Relaxed surfaces of Fe3Ge2 (P-6m2)

Miller indices refer to the conventional cell with roughly a = 4.0 Å, c = 4.9 Å. A slab's termination, or an adsorbate's site, needn't be the most stable one. Unless it was free, the lattice is the bulk crystal's, which may come from another functional.

A (10-11) slab (12 Fe and 8 Ge atoms, net moment 29.8 μB), relaxed in r2SCAN with the first 10 atoms held:
20
Lattice="4.003 0 0 2.0015 6.0475 0 0 0 24.3003" pbc="T T F"
Ge 2.001 0.043 9.911
Fe 2.001 4.439 10.166
Ge 4.003 2.735 10.384
Fe 2.001 2.073 11.331
Fe 4.003 0.369 11.549
Ge 2.001 4.103 12.751
Fe 4.003 2.452 13.006
Ge 2.001 0.748 13.225
Fe 4.003 0.086 14.171
Fe 4.003 4.43 14.39
Fe 2.001 0.3 7.428
Ge 4.003 1.744 7.369
Ge 2.001 4.856 7.427
Fe 4.003 4.094 8.458
Fe 2.001 2.426 8.678
Fe 2.001 3.493 15.362
Fe 2.001 0.71 15.662
Ge 4.003 2.172 15.823
Fe 4.003 4.491 16.689
Ge 2.001 5.75 16.873

A (20-21) slab (21 Fe and 14 Ge atoms, net moment 51.7 μB), relaxed in r2SCAN with the first 12 atoms held:
35
Lattice="4.003 0 0 2.0015 10.4993 0 0 0 25.7187" pbc="T T F"
Fe 4.003 4.351 11.307
Fe 2.001 8.21 11.433
Ge 2.001 2.77 11.978
Fe 4.003 6.629 12.104
Ge 4.003 0.049 12.251
Fe 4.003 9.028 12.943
Fe 4.003 2.388 13.069
Ge 2.001 7.447 13.615
Fe 2.001 0.807 13.74
Ge 4.003 4.727 13.887
Fe 2.001 3.206 14.58
Fe 4.003 7.065 14.705
Ge 2.001 9.781 6.996
Ge 4.003 6.845 7.689
Fe 4.003 9.36 8.101
Fe 2.001 5.438 8.189
Ge 4.003 4.004 8.532
Fe 2.001 7.825 8.791
Ge 2.001 1.052 9.285
Fe 2.001 10.143 9.642
Fe 2.001 3.544 9.75
Ge 4.003 8.556 10.3
Fe 4.003 2.012 10.418
Ge 2.001 5.87 10.661
Ge 4.003 1.57 15.19
Fe 2.001 5.535 15.231
Ge 4.003 9.476 15.515
Fe 2.001 7.977 16.058
Fe 2.001 1.263 16.448
Fe 4.003 4.919 16.548
Fe 2.001 10.237 17.052
Ge 2.001 3.648 17.335
Fe 4.003 2.33 17.45
Ge 4.003 7.439 17.409
Fe 2.001 6.088 17.536

A (0001) slab (9 Fe and 6 Ge atoms, net moment 21.3 μB), relaxed in r2SCAN with the first 5 atoms held:
15
Lattice="4.003 0 0 -2.0015 3.4667 0 0 0 27.7989" pbc="T T F"
Ge 0 0 12.025
Fe 0 2.311 13.232
Fe 0 0 14.503
Ge 2.001 1.156 14.503
Fe 0 2.311 15.774
Ge 0 0 7.103
Fe 0 2.311 8.077
Ge 2.001 1.156 9.407
Fe 0 0 9.641
Fe 0 2.311 10.777
Ge 0 0 17.028
Fe 0 2.311 18.189
Fe 0 0 19.494
Ge 2.001 1.156 20.182
Fe 0 2.311 20.532

A (11-23) slab (27 Fe and 18 Ge atoms, net moment 67.5 μB), relaxed in r2SCAN with the first 17 atoms held:
45
Lattice="6.9334 0 0 3.4667 7.7851 0 0 0 25.2624" pbc="T T F"
Fe 5.778 7.043 10.549
Ge 6.933 4.731 10.892
Fe 5.778 2.419 11.235
Ge 4.622 0.067 11.529
Fe 6.933 0.067 11.529
Fe 9.244 5.499 11.823
Ge 3.467 3.187 12.166
Fe 2.311 0.876 12.509
Ge 4.622 6.308 12.803
Fe 6.933 6.308 12.803
Fe 5.778 3.955 13.097
Ge 6.933 1.644 13.44
Fe 9.244 7.117 13.783
Fe 3.467 4.764 14.077
Ge 8.089 4.764 14.077
Fe 2.311 2.412 14.371
Ge 3.467 0.1 14.714
Ge 7.195 0.916 7.39
Ge 8.014 4.616 7.452
Fe 8.938 6.898 7.637
Fe 3.417 4.86 7.787
Fe 2.147 2.375 7.996
Ge 3.271 0.055 8.312
Ge 4.53 2.976 8.591
Fe 5.85 5.442 8.648
Fe 6.853 3.17 8.938
Fe 5.65 0.809 9.357
Ge 3.518 6.298 9.654
Fe 2.305 3.975 9.874
Ge 1.112 1.603 10.199
Fe 3.445 1.635 10.281
Fe 5.861 5.539 15.029
Fe 6.949 3.171 15.376
Ge 4.58 3.377 15.616
Fe 5.768 0.89 15.674
Ge 3.643 6.268 16.002
Fe 2.158 4.036 16.321
Fe 8.132 6.393 16.331
Fe 3.443 1.599 16.553
Fe 5.838 7.172 16.991
Ge 1.187 1.798 17.085
Ge 6.651 4.765 17.451
Fe 5.772 2.392 17.577
Fe 6.653 0.022 17.733
Ge 4.382 0.272 18.295
